Relaxed structures: Fm-3m Co2FeAl(110) on P63/mmc CrSb(10-10)

1 cell of Co2FeAl(110) on 1 of CrSb(10-10), with [1-10] along [1-210]; the film is strained by +4.3% and −2.5% in the plane and −1.0% along its normal. The learned potential PET-MAD placed the film on the substrate, for up to three pairs of terminations. DFT then relaxed up to 6 Å on each side of the interface, with the rest of the substrate held and the rest of the film rigid, and the same atoms of each slab alone.

The interface (6 Al, 12 Co, 8 Cr, 6 Fe and 8 Sb atoms), relaxed in r2SCAN+rVV10:
40
Lattice="4.1609 0 0 0 5.5009 0 0 0 38.4" pbc="T T F"
Sb 0 1.375 6.686
Cr 2.08 0 7.887
Cr 2.08 2.751 7.887
Sb 0 4.126 9.088
Sb 2.08 1.375 10.29
Cr 0 0 11.491
Cr 0 2.751 11.491
Sb 2.08 4.126 12.692
Sb 0 1.375 13.893
Cr 2.08 2.755 15.078
Cr 2.08 5.499 15.086
Sb 0 4.112 16.307
Sb 2.08 1.398 17.464
Cr 4.16 0.114 18.717
Cr 4.16 2.695 18.751
Sb 2.079 4.152 19.516
Al 4.157 1.278 21.327
Co 2.077 2.613 21.487
Fe 4.158 4.076 21.486
Co 2.076 5.483 21.572
Co 4.157 2.678 23.421
Co 4.157 5.435 23.45
Fe 2.077 1.314 23.51
Al 2.077 4.05 23.49
Al 4.157 1.314 25.481
Co 2.076 2.685 25.488
Fe 4.157 4.06 25.476
Co 2.076 5.438 25.487
Fe 2.076 1.311 27.496
Co 4.157 2.686 27.496
Al 2.076 4.061 27.496
Co 4.157 5.436 27.496
Al 4.157 1.311 29.472
Co 2.076 2.686 29.472
Fe 4.157 4.061 29.472
Co 2.076 5.436 29.472
Fe 2.076 1.311 31.448
Co 4.157 2.686 31.448
Al 2.076 4.061 31.448
Co 4.157 5.436 31.448

The strained slab of Fm-3m Co2FeAl(110) alone (6 Al, 12 Co and 6 Fe atoms), relaxed in r2SCAN+rVV10:
24
Lattice="4.1609 0 0 0 5.5009 0 0 0 23.04" pbc="T T F"
Al 4.148 1.38 6.431
Co 2.068 0.008 6.5
Co 2.068 2.751 6.5
Fe 4.149 4.13 6.575
Co 4.149 0.006 8.488
Fe 2.069 1.379 8.483
Co 4.149 2.753 8.488
Al 2.069 4.13 8.506
Co 2.071 0.009 10.499
Al 4.151 1.379 10.506
Co 2.071 2.749 10.499
Fe 4.151 4.13 10.503
Co 4.153 0.004 12.508
Fe 2.072 1.379 12.508
Co 4.153 2.754 12.508
Al 2.072 4.13 12.508
Co 2.072 0.004 14.484
Al 4.153 1.379 14.484
Co 2.072 2.754 14.484
Fe 4.153 4.13 14.484
Co 4.153 0.004 16.461
Fe 2.072 1.379 16.461
Co 4.153 2.754 16.461
Al 2.072 4.13 16.461
